Relaxed point defects in KRbTa2O6 (Fm-3m)

Each is one defect in a periodic cell, named by the atoms that it adds and removes. Nearby atoms may have rearranged, and its site needn't be the most stable one. Unless it was free, the lattice is the bulk crystal's, which may come from another functional.

One Ta vacancy (K6O36Rb6Ta11, charge -5), loosely relaxed in r2SCAN:
59
Lattice="8.0236 -4.0118 4.0118 8.0236 4.0118 -4.0118 4.0118 8.0236 4.0118" pbc="T T T"
K 8.121 4.127 -3.906
Ta 6.016 2.011 -1.999
Ta 10.017 2.037 -2.015
O 10.007 3.826 -2.027
Rb 8.106 4.101 -0.084
K 11.908 4.136 -0.12
K 8.12 7.922 -0.113
Rb 11.958 7.937 -0.076
Rb 12.024 0.004 -0.005
O 6.085 2.026 -0.017
O 10.012 1.97 0.002
O 13.97 2.03 -0.003
Rb 3.936 0.084 0.095
K 3.899 3.901 0.118
O 10.007 6.043 0.192
Ta 6.017 -2.001 2.008
Ta 10.037 -2.016 2.034
O 6.089 -0.001 2.02
O 10.033 0.003 1.97
O 13.969 -0.018 2.033
O 4.214 2.011 2.008
Ta 6.008 2.005 2.012
O 8.087 2.006 2.011
Ta 10.025 2.009 2.007
O 11.962 2.013 2.004
Ta 14.045 2.011 2.004
O 15.84 2.006 2.01
O 6.084 4.033 1.992
O 10.012 4.015 2.048
O 13.97 4.02 1.986
Ta 6.017 6.016 2.005
Ta 10.018 6.033 1.979
Ta 14.04 6.02 2.006
O 16.047 6.064 2.011
O 14.011 7.961 1.984
O 12.01 9.972 1.984
O 7.998 6.045 2.069
O 12.033 6.032 2.05
O 10.009 8.051 2.073
O 10.044 -2.02 3.824
O 14.068 5.993 3.946
O 6.089 1.998 4.018
O 10.033 2.047 4.014
O 13.97 1.985 4.034
K 8.03 4.014 4.022
Rb 12.025 4.022 4.013
O 5.998 5.956 3.989
O 18.079 6.082 4.041
K 12.044 8.02 4.014
Rb 8.116 -0.089 4.105
O 10 6.045 4.078
O 10.042 0.194 6.038
Ta 10.039 1.983 6.033
O 14.067 3.988 5.959
O 10.057 4.083 6.047
O 8.022 5.978 6.007
O 12.035 6.017 5.976
O 16.071 5.987 5.961
O 12.059 2.069 6.053

One interstitial O atom (K6O37Rb6Ta12, charge -2), loosely relaxed in r2SCAN:
61
Lattice="8.0236 -4.0118 4.0118 8.0236 4.0118 -4.0118 4.0118 8.0236 4.0118" pbc="T T T"
O 8.925 4.011 -2.156
Ta 6.044 2.054 -2.02
Ta 9.992 2.351 -2.003
Ta 9.995 5.68 -2.011
O 11.063 4.019 -1.856
K 7.999 0.027 0.006
Rb 11.995 0.029 -0.001
O 1.974 1.931 0.022
O 5.982 2.01 0.003
O 14.009 2.008 0.001
O 9.995 2.088 -0.019
O 9.999 5.924 -0.02
O 14.012 6.01 0.011
Rb 12.001 8.028 0.001
Rb 7.895 4.007 0.149
K 12.142 4.013 0.257
O 9.978 7.993 1.94
O 8.005 -1.988 1.987
O 11.991 -1.991 1.995
O 5.962 0.009 2.004
O 9.997 0.003 2.007
O 14.028 -0.003 2.009
Ta 5.92 1.966 2.017
O 8.003 1.997 2.019
Ta 9.992 2.017 2.01
O 11.99 1.994 2.027
Ta 14.067 2.059 2.024
O 4.024 2.165 1.971
O 9.994 4.01 2.039
O 18.011 4.016 2.006
Ta 5.973 6.009 2.02
O 7.989 6.021 2.008
Ta 10.008 6.035 1.988
O 12 6.037 2.016
O 16.013 6.022 2.007
Ta 14.021 6.142 2.018
O 14.014 8.025 2.007
O 11.953 9.878 2.044
O 15.975 2.153 2.065
O 6 4.047 2.074
O 14.008 4.018 2.057
Rb 8.081 8.035 3.867
Rb 7.993 -0.019 4.012
K 11.988 -0.013 4.007
O 9.992 1.994 4.006
O 13.985 1.993 4.04
K 7.973 4.013 4.015
Rb 12.001 4.015 4.011
K 16.028 4.019 4.003
O 10.018 6.037 3.987
O 14.012 6.035 4.019
O 18.013 6.033 4.004
O 5.98 6.117 4.035
Ta 9.984 1.89 6.003
O 12.002 1.994 6.011
O 9.995 4.013 5.968
O 14.009 4.019 5.986
O 8.028 5.877 5.96
Ta 9.931 5.973 5.997
Ta 14.006 6.016 6.011
K 11.861 4.017 7.768

One interstitial Ta atom (K6O36Rb6Ta13, charge +5), loosely relaxed in r2SCAN:
61
Lattice="8.0236 -4.0118 4.0118 8.0236 4.0118 -4.0118 4.0118 8.0236 4.0118" pbc="T T T"
Ta 6 1.993 -1.97
O 10.028 4.041 -1.961
Ta 10.029 6.064 -1.974
O 10.002 8.037 -1.965
O 7.962 1.999 -1.878
Ta 9.888 2.176 -1.788
Rb 3.991 -0.017 0.047
K 8.053 0.013 0.018
K 16.044 0.053 0.034
O 2.03 2.041 0.017
O 10.101 2.021 0.035
O 13.992 2.042 -0.047
K 4.057 4.001 0.043
K 12.065 4.041 0.026
Rb 11.759 7.961 0.047
O 10.036 10.038 0.04
O 5.978 2.056 0.06
Rb 7.976 4.063 0.109
O 9.897 6.03 0.062
Ta 5.907 6.211 1.804
O 13.906 8.073 1.838
Ta 14.072 1.947 1.896
O 14.061 4.084 1.936
O 8.057 -1.968 2.016
O 12.037 -1.969 2.019
O 10.055 0.007 1.976
O 14.046 0.014 2
Ta 6.04 1.928 1.963
O 8.042 2.038 2.026
O 12.081 2.015 1.999
O 16.042 2.018 1.974
O 10.119 4.017 1.97
Ta 10.166 6.002 2.027
O 12.038 6.037 1.972
O 16.094 6.095 1.997
Ta 10.123 -1.919 2.087
O 5.975 0.016 2.073
O 3.996 2.002 2.107
Ta 10.123 1.965 2.076
Ta 14.126 5.961 2.106
O 9.931 8.014 2.057
O 5.89 4.071 2.196
O 7.705 5.665 2.569
Rb 8.045 0.043 4.021
O 10.189 1.862 4.02
O 14.106 2.062 3.978
O 6.226 2.433 4.026
Rb 12.114 4.044 3.97
K 16.057 4.04 4.007
Ta 6.585 4.48 4.018
O 5.538 5.988 4.03
O 10.118 6.051 4.038
O 14.067 6.073 3.993
Rb 16.061 8.064 3.956
K 8.921 3.815 4.054
O 7.68 5.66 5.491
O 12.028 2.017 5.978
O 14.082 4.06 6.014
Ta 10.221 5.996 6.001
Ta 10.073 1.961 6.12
O 10.155 4.041 6.104

O in place of one Rb atom (K6O37Rb5Ta12, charge +1), loosely relaxed in r2SCAN:
60
Lattice="8.0236 -4.0118 4.0118 8.0236 4.0118 -4.0118 4.0118 8.0236 4.0118" pbc="T T T"
Ta 10.026 5.822 -2.191
O 12.041 2 -2.001
O 6.033 4.014 -1.998
O 10.026 3.973 -1.994
O 8.072 6.009 -2.007
O 10.171 7.94 -1.727
O 10.772 7.617 -0.407
O 10.166 6.294 -0.08
K 8.02 0.012 0.007
Rb 12.031 0.002 0.009
O 6.032 2.019 0.001
O 10.024 1.985 -0.002
O 14.052 2.008 0.01
Rb 8.038 4.018 0.006
K 12.017 4.012 0.004
O 6.023 6.014 0.008
K 12.016 12.001 -0.013
O 4.004 1.942 1.941
Ta 13.988 5.977 1.913
O 8.022 -2.004 2.005
O 6.028 0.006 2.015
O 10.025 0.001 1.998
O 8.03 2.024 2.025
Ta 10.003 1.989 1.987
O 12.045 2.005 2.012
Ta 5.961 2.071 1.986
O 6.003 4.016 2.005
O 10.049 4.046 1.957
O 14.045 4.004 1.995
O 4.014 6.024 2.016
O 8.055 6.011 1.981
O 12.037 6.017 2.006
O 16.075 5.987 2
O 14.061 7.988 1.997
Ta 14.013 9.886 1.98
Ta 10.06 9.988 1.975
O 12.048 10.014 2.001
Ta 6.013 -1.915 2.096
Ta 14.021 1.97 2.062
Ta 5.964 6.001 2.053
O 10.03 8.022 2.057
Ta 10.027 6.039 2.154
O 10.028 -1.991 3.983
Rb 8.045 0.007 4.028
K 12.034 -0.003 4.008
O 6.007 1.994 3.995
O 10.049 1.957 4.048
K 8.009 4.002 4.003
Rb 12.035 4.003 4.008
K 16.026 4.009 4.013
O 6.034 6.01 4.017
O 10.035 6.011 4.03
O 14.039 6.011 3.987
O 18.05 6.065 4.014
Rb 8.031 7.998 3.986
Ta 14.051 6.005 5.898
Ta 10.018 2.154 6.045
O 10.031 4.029 6.015
O 14.035 4.011 6.022
O 16.046 6.012 6.01

O in place of one Rb atom (K6O37Rb5Ta12, charge -3), loosely relaxed in r2SCAN:
60
Lattice="8.0236 -4.0118 4.0118 8.0236 4.0118 -4.0118 4.0118 8.0236 4.0118" pbc="T T T"
O 8.105 2.205 -2.043
O 10.082 4.049 -1.984
Ta 10.065 6.018 -2.016
O 6.072 1.886 -0.078
O 14.071 1.999 -0.052
O 2.019 2.005 -0.012
O 10.064 1.991 -0.032
K 4.06 4.007 -0.043
Rb 8.05 4.02 -0.025
K 12.044 4.009 -0.032
O 10.039 6.08 -0.027
O 10.047 9.993 -0.029
Rb 3.947 -0.005 0.102
K 8.158 0.005 0.136
O 11.244 8.033 1.832
O 6 3.985 1.921
O 14.083 4.011 1.92
O 12.115 5.839 1.943
Ta 14.02 5.995 1.923
O 16.086 6.029 1.948
Ta 10.141 6.386 1.918
O 9.056 8.022 1.864
Ta 10.135 9.674 1.921
Ta 10.138 -1.968 1.973
O 12.035 -1.872 2.005
O 6.033 0.007 2.009
O 10.045 0.001 1.996
O 14.073 0.013 1.96
Ta 14.059 1.9 1.96
O 4.037 2.02 1.971
Ta 6.013 2.046 1.978
O 8.04 2.028 1.978
O 12.064 2.004 1.964
O 16.081 2 1.965
Ta 10.056 2.117 1.98
O 10.069 4.001 1.966
O 7.991 5.879 2.002
Ta 6.094 6.023 1.99
O 6.057 8.011 1.984
O 14.063 8.026 1.98
Ta 13.999 9.966 1.957
K 15.94 4.015 3.762
O 10.091 6.142 3.928
Rb 8.054 0.003 3.967
O 6.059 2.03 3.952
O 10.068 2.006 3.981
O 14.054 2.009 3.972
K 8.07 4.031 3.974
Rb 12.064 4.023 3.978
O 6.029 6.005 3.986
O 14.073 6.018 3.975
Rb 16.089 8.008 3.97
O 10.051 0.004 5.961
Ta 10.1 1.966 6.002
O 12.045 2.008 5.983
O 10.062 4.021 5.962
O 8.065 6.005 5.974
Ta 10.064 6.025 5.969
O 12.051 6.016 5.99
K 12.059 3.995 7.98

O in place of one Rb atom (K6O37Rb5Ta12, charge +2, atomic moments summing to 0.9 μB), loosely relaxed in r2SCAN:
60
Lattice="8.0236 -4.0118 4.0118 8.0236 4.0118 -4.0118 4.0118 8.0236 4.0118" pbc="T T T"
Ta 10.015 5.779 -2.233
O 6.048 4.017 -2.004
O 10.028 3.958 -2.004
O 8.101 6.026 -1.985
O 10.218 7.922 -1.686
O 10.692 7.642 -0.385
O 10.219 6.34 -0.1
K 8.015 0.019 0.012
Rb 12.031 0 0.014
O 6.028 2.016 0
O 10.021 1.979 0.002
O 14.063 2.011 0.023
Rb 8.044 4.02 0.006
K 12.009 4.002 0.004
O 6.022 6.01 0.012
K 12.012 11.998 -0.015
Ta 13.972 5.962 1.899
O 8.018 -2 2.005
O 6.021 0.014 2.025
O 10.025 0.005 1.997
O 3.999 1.958 1.955
O 8.035 2.028 2.028
Ta 9.982 1.979 1.976
O 12.056 2.002 2.014
Ta 5.95 2.084 1.977
O 6 4.021 2.008
O 14.045 4.001 1.994
O 10.059 4.05 1.956
O 4.015 6.012 2.024
O 8.07 6.016 1.972
O 12.038 6.022 1.991
O 16.088 5.978 2.007
O 10.036 8.018 2.043
O 14.066 7.975 1.994
Ta 14.02 9.861 1.975
Ta 10.064 9.985 1.973
O 12.052 10 1.994
O 16.055 10.019 2.013
Ta 6.02 -1.886 2.124
Ta 13.995 1.964 2.075
Ta 5.949 6.007 2.053
Ta 10.022 6.023 2.196
O 10.029 -1.997 3.971
Rb 8.058 0.011 4.036
K 12.03 -0.005 3.994
O 6.003 1.999 3.989
K 8.013 3.999 3.997
Rb 12.033 4 4.006
K 15.993 4.016 4.015
O 6.039 5.998 4.016
O 10.038 6.015 4.045
O 14.03 6.015 3.98
O 18.055 6.052 4.01
Rb 8.033 7.997 3.978
O 10.058 1.96 4.054
Ta 14.051 6.004 5.874
Ta 10.01 2.196 6.028
O 10.033 4.042 6.019
O 14.028 4.013 6.021
O 16.044 6.012 6.003

O in place of one K atom (K5O37Rb6Ta12, charge +1), loosely relaxed in r2SCAN:
60
Lattice="8.0236 -4.0118 4.0118 8.0236 4.0118 -4.0118 4.0118 8.0236 4.0118" pbc="T T T"
O 8.029 1.984 -1.977
O 10.065 3.977 -1.993
Ta 10.002 5.883 -2.022
O 8.032 6.011 -2.003
O 10.009 7.987 -1.984
O 5.984 4.012 -1.941
Ta 6.017 2.022 -1.849
O 2.04 2.019 0.005
O 6.014 1.997 0.022
O 10.034 1.998 -0.022
O 14.005 2.069 0.002
K 4.021 3.981 -0.032
Rb 8.021 4.017 0.004
K 12.028 4.02 0.018
O 6.037 6.034 -0.004
O 10.031 6 -0.001
O 14.051 6.023 0.012
K 8.014 8.007 0.01
Rb 12.009 8.028 0.002
Ta 10.035 1.997 1.89
O 4.01 5.912 1.901
Ta 14.003 9.983 1.919
O 8.029 -1.97 1.993
Ta 9.988 -2.014 2.049
Ta 6.01 -1.852 2.03
O 6.009 0.02 2.004
O 10.035 0.005 2.011
O 4.015 2.004 2.014
O 8.021 2 2.001
O 12.03 2.012 2.008
Ta 14.058 1.972 1.985
O 6.033 4.013 2.012
O 10.027 4.016 1.994
O 14.054 4.021 2.02
O 8.027 6.025 2.009
Ta 10 6.003 1.993
O 12.043 6.025 2.017
O 16.098 6.021 2.017
Ta 5.969 6.076 1.978
O 14.047 8.016 1.997
O 10.027 8.056 1.955
O 8.053 10.017 1.967
Ta 6.008 2.098 2.095
Ta 14.019 5.986 2.063
O 18.858 7.605 3.6
O 18.233 6.294 3.934
Rb 8.009 -0.02 4.007
O 10.006 2.03 3.986
K 8.021 4.025 4.001
Rb 12.02 4.013 4.017
O 6.017 5.993 3.994
O 10.028 5.969 4.044
O 14.047 6.018 4.019
Rb 8.017 8.012 4.001
K 12.036 8.013 4.009
Rb 16.034 8.019 4.011
Ta 10.025 1.811 5.834
O 14.035 4.015 6.006
O 8.054 5.969 6.001
O 10.216 3.927 6.298

O in place of one K atom (K5O37Rb6Ta12, charge -3), loosely relaxed in r2SCAN:
60
Lattice="8.0236 -4.0118 4.0118 8.0236 4.0118 -4.0118 4.0118 8.0236 4.0118" pbc="T T T"
O 10.065 4.001 -1.997
Ta 10.011 5.981 -1.978
O 8.094 6.086 -1.86
O 15.215 1.493 -0.014
O 2.053 2.013 -0.006
O 6.045 1.964 0
O 10.078 1.981 -0.001
O 13.12 2.176 -0.015
K 4.068 3.973 -0.023
Rb 8.046 3.987 -0.023
K 11.93 4.216 -0.001
O 6.059 5.984 0.029
O 10.059 6.034 -0.005
K 8.04 7.98 0.005
Rb 12.065 8.002 -0.006
O 10.033 9.973 -0.004
Ta 14.159 1.907 1.628
O 14.088 3.945 1.899
Ta 6.029 5.979 1.916
Ta 14.125 10.005 1.919
O 10.064 -0.025 1.994
O 14.018 -0.021 1.995
Ta 6.065 1.945 2
O 4.05 1.99 1.993
O 8.04 1.981 1.995
Ta 10.144 1.962 1.959
O 2.063 4.011 1.992
O 6.049 3.976 2.005
O 10.054 3.993 1.996
Ta 14.07 5.95 2.011
O 4.03 5.984 1.98
O 8.052 5.992 2.02
O 12.07 5.989 2.01
O 16.076 5.977 1.992
O 6.062 7.996 2.005
O 10.057 8.004 2.011
O 14.046 7.973 2.001
O 8.054 9.988 2.007
Ta 10.094 10.008 1.966
O 12.039 9.984 2.027
O 6.07 -0.06 2.082
O 12.035 1.936 2.121
Ta 10.041 5.991 2.118
Ta 6.138 -2.107 2.349
Rb 8.139 0.045 3.999
O 6.052 1.994 4.003
O 10.045 2.01 4.03
K 8.066 3.981 4.006
Rb 12.08 3.967 3.999
O 14.094 5.924 3.973
O 6.023 5.967 4
O 10.069 5.984 4.002
Rb 15.991 7.877 3.999
Rb 8.063 7.984 4.036
K 12.069 7.993 4.009
O 12.119 6.063 5.842
O 8.003 5.935 5.883
Ta 10.087 1.986 6.01
O 10.007 3.989 6.022
Ta 14.037 5.938 6.076

O in place of one K atom (K5O37Rb6Ta12, charge +2, atomic moments summing to 0.9 μB), loosely relaxed in r2SCAN:
60
Lattice="8.0236 -4.0118 4.0118 8.0236 4.0118 -4.0118 4.0118 8.0236 4.0118" pbc="T T T"
O 8.029 1.984 -1.981
O 5.989 4.008 -1.953
O 10.067 3.965 -1.994
Ta 10.008 5.856 -2.029
O 8.034 6.002 -2.008
O 10.01 7.974 -1.992
Ta 6.013 2.012 -1.811
O 2.04 2.008 0.003
O 6.013 1.998 0.035
O 10.029 1.998 -0.027
O 14.008 2.057 -0.002
K 4.019 3.978 -0.039
Rb 8.018 4.022 0.007
K 12.024 4.015 0.019
O 10.03 5.998 0.001
O 14.058 6.029 0.024
K 8.024 8.014 0.009
Rb 11.996 8.023 0.004
Ta 10.035 1.993 1.867
Ta 13.988 9.968 1.907
O 8.028 -1.975 1.995
Ta 9.977 -2.009 2.049
Ta 6.002 -1.813 2.019
O 6.006 0.031 2.006
O 10.03 0.005 2.009
O 4.017 2.001 2.015
O 8.016 2.004 2.001
O 12.028 2.013 2.004
Ta 14.06 1.969 1.983
O 6.028 4.021 2.018
O 10.025 4.018 1.994
O 14.063 4.023 2.018
O 8.031 6.028 2.01
Ta 9.982 5.992 1.981
O 12.051 6.023 2.02
O 16.126 6.034 2.034
Ta 5.958 6.088 1.97
O 14.047 8.012 1.994
O 10.034 8.062 1.96
O 8.066 10.017 1.961
Ta 6.012 2.124 2.124
Ta 13.994 5.982 2.077
O 18.794 7.634 3.621
O 18.303 6.341 3.911
Rb 8.004 -0.024 4.005
O 10.005 2.024 3.973
O 14.057 2.019 4.006
K 8.03 4.026 4.009
Rb 12.011 4.012 4.009
O 6.012 5.998 3.989
O 10.032 5.974 4.049
O 14.045 6.015 4.022
Rb 8.015 8.007 3.996
K 12.038 8.012 4.008
Rb 16.017 8.02 4.014
Ta 10.015 1.771 5.792
O 12.032 1.91 5.918
O 14.031 4.018 6.005
O 8.064 5.962 6.002
O 10.277 3.908 6.341

O in place of one K atom (K5O37Rb6Ta12, charge -2, atomic moments summing to 0.9 μB), loosely relaxed in r2SCAN:
60
Lattice="8.0236 -4.0118 4.0118 8.0236 4.0118 -4.0118 4.0118 8.0236 4.0118" pbc="T T T"
O 6.004 3.988 -1.989
O 10.066 3.995 -1.996
Ta 10.025 5.978 -1.978
O 8.088 6.058 -1.84
O 15.101 1.562 0.001
O 2.012 1.996 -0.006
O 6.047 1.963 0
O 10.096 1.981 -0.002
O 13.256 2.109 -0.013
K 4.051 3.964 -0.016
Rb 8.06 3.972 -0.009
K 11.958 4.159 0
O 6.057 5.982 -0.006
O 10.074 6.016 0.009
K 8.052 7.992 0.009
Rb 12.067 8.002 -0.006
O 10.04 9.981 -0.001
Ta 14.137 1.929 1.812
O 14.084 3.946 1.927
Ta 6.024 5.989 1.934
Ta 14.111 10.015 1.921
O 10.061 -0.03 1.996
O 4.043 1.985 1.993
Ta 6.062 1.962 1.997
O 8.047 1.977 1.996
Ta 10.126 1.963 1.965
O 2.053 4 1.998
O 6.049 3.979 1.994
O 10.056 3.991 2.006
O 4.036 5.974 1.971
O 8.052 5.991 2.008
O 12.068 5.99 2.015
Ta 14.069 5.973 2.012
O 16.077 5.978 1.992
O 6.06 7.992 1.987
O 10.059 8.001 2.013
O 14.058 7.981 1.996
O 8.047 9.99 2.01
Ta 10.098 10.008 1.969
O 12.051 9.985 2.023
O 6.061 -0.06 2.055
O 12.043 1.95 2.117
Ta 10.043 5.992 2.087
Ta 6.119 -2.084 2.183
Rb 8.112 0.038 4.002
O 6.047 1.984 3.999
O 10.046 1.998 4.028
K 8.059 3.978 4.001
Rb 12.077 3.97 3.998
O 14.093 5.938 3.974
O 6.032 5.97 3.988
O 10.058 5.987 4.02
Rb 16.012 7.886 4.002
Rb 8.052 7.996 4.018
K 12.077 8.004 4.001
O 12.103 6.047 5.837
O 8.016 5.962 5.891
Ta 10.083 1.982 6.008
O 10.019 3.992 6.005
Ta 14.047 5.945 6.063

O in place of one Ta atom (K6O37Rb6Ta11, charge -1), loosely relaxed in r2SCAN:
60
Lattice="8.0236 -4.0118 4.0118 8.0236 4.0118 -4.0118 4.0118 8.0236 4.0118" pbc="T T T"
K 8.092 4.1 -3.941
O 8.066 2.084 -2.057
O 11.981 2.096 -2.013
O 10.057 4.303 -1.849
O 10.072 5.592 -1.576
O 10.057 5.866 -0.287
O 10.013 2.033 -0.052
K 8.088 7.958 -0.087
Rb 11.979 7.973 -0.089
K 8.021 -0.003 0.013
O 6.076 1.984 -0.048
O 13.983 2.016 0.013
Rb 8 4.004 0.008
K 12.05 4.004 0.006
Rb 3.956 0.086 0.052
K 3.896 3.899 0.113
O 10.028 0.023 1.941
O 11.982 6.024 1.911
O 8.065 6.067 1.927
O 10.049 8.007 1.927
O 6.08 0.006 2.006
O 13.946 -0.032 2.038
O 4.197 2.006 2.006
Ta 6.028 1.993 2.019
O 8.071 2.014 1.997
Ta 10.028 1.977 2.034
O 11.972 2.023 1.985
O 15.843 1.966 2.046
O 13.981 3.997 1.992
O 6.076 4.059 2.027
O 10.014 4.062 1.977
Ta 14.058 5.895 1.991
Ta 5.99 6.035 2.02
O 16.013 6.067 2.001
O 14.004 8.021 1.955
Ta 14.028 9.845 2.016
Ta 10.002 10.014 1.988
Ta 6.034 -1.991 2.127
Ta 14.029 1.93 2.081
Ta 10.017 6.007 2.188
O 10.031 -2.037 3.809
O 13.985 6.047 3.894
O 6.08 2.006 4.004
O 13.946 1.972 4.042
O 10.029 2.068 3.988
K 8.023 4 4.013
Rb 12.015 4.018 4.021
O 6.036 6.095 4.027
O 9.995 6.067 4.012
O 18.089 6.119 4.02
Rb 16.025 8.012 4.006
Rb 8.137 -0.102 4.116
O 14.077 4.003 5.915
O 16.071 5.983 5.925
O 10.032 0.2 6.048
Ta 10.03 1.982 6.038
O 9.974 4.127 5.986
O 12 6.022 5.969
Ta 14.041 5.998 6.036
O 12.06 2.098 6.051

O in place of one Ta atom (K6O37Rb6Ta11, charge -3), loosely relaxed in r2SCAN:
60
Lattice="8.0236 -4.0118 4.0118 8.0236 4.0118 -4.0118 4.0118 8.0236 4.0118" pbc="T T T"
O 9.318 5.293 -2.386
O 11.979 2.093 -1.982
O 9.835 4.027 -1.876
O 7.979 5.812 -1.865
K 11.919 4.126 -0.093
K 8.133 7.922 -0.083
Rb 11.941 7.924 -0.085
O 6.061 2.016 -0.01
O 10.027 2.028 -0.024
O 14.056 2.007 0.043
O 6.003 6.001 0.007
Rb 3.92 0.091 0.085
K 3.924 3.916 0.124
Rb 8.025 4.008 0.074
O 9.985 6.025 0.204
O 10.057 0.034 1.901
Ta 6.023 -1.986 1.991
O 6.094 0.006 2.049
O 13.979 -0.018 2.038
Ta 13.969 1.938 2.007
O 4.193 1.987 2.024
Ta 5.973 1.995 2.014
O 8.103 1.997 2.029
Ta 9.992 1.99 2.023
O 12.06 2.008 1.991
O 6.061 4.046 2.039
O 14.101 3.979 2.009
O 18.023 4.201 2.029
Ta 14.065 5.948 1.984
Ta 6.033 6.019 2.01
Ta 10.033 6.008 1.979
O 12.07 6.01 2.035
O 16.042 6.097 1.979
O 14.011 8.049 1.962
Ta 13.995 9.948 2.001
Ta 10.012 9.998 2.009
O 12.021 10.009 1.997
O 10.053 3.998 2.058
O 8 6.038 2.099
O 10.037 8.042 2.075
O 10.169 -1.91 3.744
O 14.076 6.041 3.908
O 6.089 2.008 4.025
O 10.074 2.026 3.99
K 8.04 4.02 4.024
Rb 12.034 4.021 4.011
O 5.979 6.059 4.025
O 18.101 6.084 4.029
K 12.031 8.011 4.013
Rb 16.048 8.031 3.977
Rb 8.139 -0.117 4.096
O 9.994 6.062 4.094
O 14.064 4 5.939
O 16.092 5.976 5.893
Ta 10.042 1.97 6.027
O 12.063 2.064 6.023
O 10.007 4.107 6.028
O 12.035 6.024 5.975
Ta 14.055 6.003 5.989
K 12.004 3.995 7.946

O in place of one Ta atom (K6O37Rb6Ta11, charge -5), loosely relaxed in r2SCAN:
60
Lattice="8.0236 -4.0118 4.0118 8.0236 4.0118 -4.0118 4.0118 8.0236 4.0118" pbc="T T T"
K 8.08 4.118 -3.951
O 9.952 3.748 -2.254
Ta 6.027 2.01 -1.994
O 10.133 5.669 -1.01
O 6.133 2.033 -0.058
Rb 8.123 4.111 -0.121
K 11.948 4.1 -0.113
K 8.092 7.939 -0.121
Rb 11.947 7.906 -0.114
K 8.052 0.004 0.004
O 10.015 2.004 -0.039
O 13.943 2.042 -0.028
Rb 3.935 0.089 0.083
K 3.905 3.926 0.084
O 9.982 6.116 0.284
O 4.27 2.072 1.845
O 10.038 0.024 1.948
O 8.104 2.033 1.944
O 15.805 2.03 1.915
O 11.954 2.056 1.933
O 6.115 4.039 1.949
O 14.003 7.938 1.933
O 12 9.938 1.942
Ta 10.042 -2.025 2.025
O 6.089 0.002 1.989
O 13.955 -0.01 2.014
Ta 6.043 2.004 2.002
Ta 10.028 2.02 2.009
Ta 14.026 2 2.034
O 10.005 4.045 2.036
O 13.956 4.024 1.968
Ta 6.014 5.997 2.027
Ta 14.023 6.005 2
O 16.037 6.066 1.985
Ta 14.026 10.013 1.994
Ta 6.016 -2 2.052
O 12.024 6.042 2.056
O 7.988 6.072 2.079
Ta 9.996 6.061 2.122
O 9.994 8.061 2.091
O 10.038 -1.994 3.811
O 5.988 5.877 3.946
O 14.068 5.999 3.927
O 6.065 1.985 3.985
O 13.972 1.994 4.011
O 10.033 2.061 3.984
K 8.026 3.998 4.02
Rb 12.026 4.022 4.015
O 18.068 6.079 4.015
Rb 16.023 8.02 3.991
Rb 8.111 -0.07 4.081
O 10.003 6.035 4.074
O 16.066 5.988 5.945
O 10.028 0.207 6.004
Ta 10.029 1.991 6.034
O 12.05 2.062 6.026
O 14.054 3.995 5.958
O 10.055 4.096 6.03
O 8.023 5.977 5.978
O 12.028 6.028 5.964

O in place of one Ta atom (K6O37Rb6Ta11, charge -2, atomic moments summing to 0.9 μB), loosely relaxed in r2SCAN:
60
Lattice="8.0236 -4.0118 4.0118 8.0236 4.0118 -4.0118 4.0118 8.0236 4.0118" pbc="T T T"
K 8.095 4.111 -3.921
O 8.055 2.068 -2.065
O 10.058 4.21 -1.824
O 10.024 5.539 -1.53
O 10.057 5.834 -0.201
O 6.094 1.979 -0.06
K 8.095 7.936 -0.099
Rb 11.974 7.952 -0.098
K 8.025 -0.005 0.009
O 10.011 2.012 -0.047
O 13.973 2.018 -0.005
Rb 8 4.016 -0.004
K 12.047 4.022 -0.01
Rb 3.951 0.097 0.072
K 3.894 3.894 0.118
O 11.993 6.04 1.932
O 8.055 6.077 1.943
O 10.044 8.012 1.92
O 3.969 -1.934 1.982
O 6.092 0.003 2
O 10.039 0.014 1.951
O 13.931 -0.033 2.039
O 4.24 2.04 1.971
Ta 6.029 1.992 2.02
O 8.1 2.027 1.982
Ta 10.025 1.97 2.041
O 15.8 2 2.01
O 11.959 2.058 1.951
O 13.972 4.017 1.994
O 6.095 4.071 2.033
O 10.011 4.058 1.999
Ta 14.054 5.91 1.992
Ta 5.996 6.029 2.029
O 16.017 6.076 2.003
O 14.008 8.045 1.954
Ta 14.028 9.885 2.027
Ta 10.007 10.007 1.995
Ta 6.03 -1.993 2.113
Ta 14.011 1.929 2.083
Ta 10.016 5.996 2.149
O 10.024 -2.037 3.811
O 13.997 6.057 3.898
O 6.093 2.01 4.008
O 13.931 1.971 4.044
O 10.04 2.059 3.997
K 8.026 4.002 4.015
Rb 12.016 4.02 4.019
O 6.032 6.103 4.023
O 9.997 6.069 3.989
O 18.088 6.123 4.019
Rb 16.028 8.015 4.003
Rb 8.128 -0.103 4.115
O 14.076 4.004 5.911
O 16.07 5.978 5.926
O 10.025 0.201 6.046
Ta 10.034 1.988 6.042
O 9.985 4.125 5.977
O 12.005 6.021 5.959
Ta 14.045 5.993 6.035
O 12.059 2.098 6.057
